Crystal record: SrLi4Ge3 (P4/mmm)

SrLi4Ge3 was modelled from SrMg4Ge3 (P4/mmm; itself a constructed crystal) by replacing Mg by Li.

We optimised the atoms and lattice with plane-wave r2SCAN in VASP, keeping the symmetry. For comparison we relaxed it with PBEsol (Quantum ESPRESSO), the machine-learned potential SevenNet-0 and MS-PBEl (VASP).

Computing times, on virtual CPUs of a shared Intel Xeon server
Method | k-points | One run
r2SCAN (VASP) | 9×9×5 | not given
r2SCAN (GPAW) | 9×9×5 | 2.8 min on 2 CPUs
PBEsol (Quantum ESPRESSO) | 9×9×5 | not given
MS-PBEl (VASP) | 9×9×5 | not given
SevenNet-0 | n/a | under 1 s on 1 CPU
One run is the wall time to compute the 8-atom cell from scratch, at fixed geometry with those k-points, plus any analysis of its bands, orbitals and charges, which differs between methods.

MS-PBEl is a meta-GGA “made simple”, meant for molecules on metals. The density of states is a broadened average over interpolated bands, and can be 20% or more from the value at the Fermi level itself.

The crystal is tetragonal, P4/mmm (No. 123), with a = 4.393 Å, c = 8.650 Å. Its sites are Li 4i (0, 1/2, 0.330); Ge 1b (0, 0, 1/2), 2h (1/2, 1/2, 0.136); Sr 1a (0, 0, 0).

At 0 K, SevenNet-0 finds almost no stiffness against one strain.

Method | Formation energy (eV/atom) | Volume per atom (Å³) | Density of states at E_F (states/eV per atom)
r2SCAN | −0.356 | 20.87 | 0.44
PBEsol | −0.312 | 20.28 | 0.44
SevenNet-0 | −0.336 | 20.17 | n/a
MS-PBEl | −0.280 | 21.32 | 0.46

It has no band gap in r2SCAN, and the states at the Fermi level are mainly Ge p.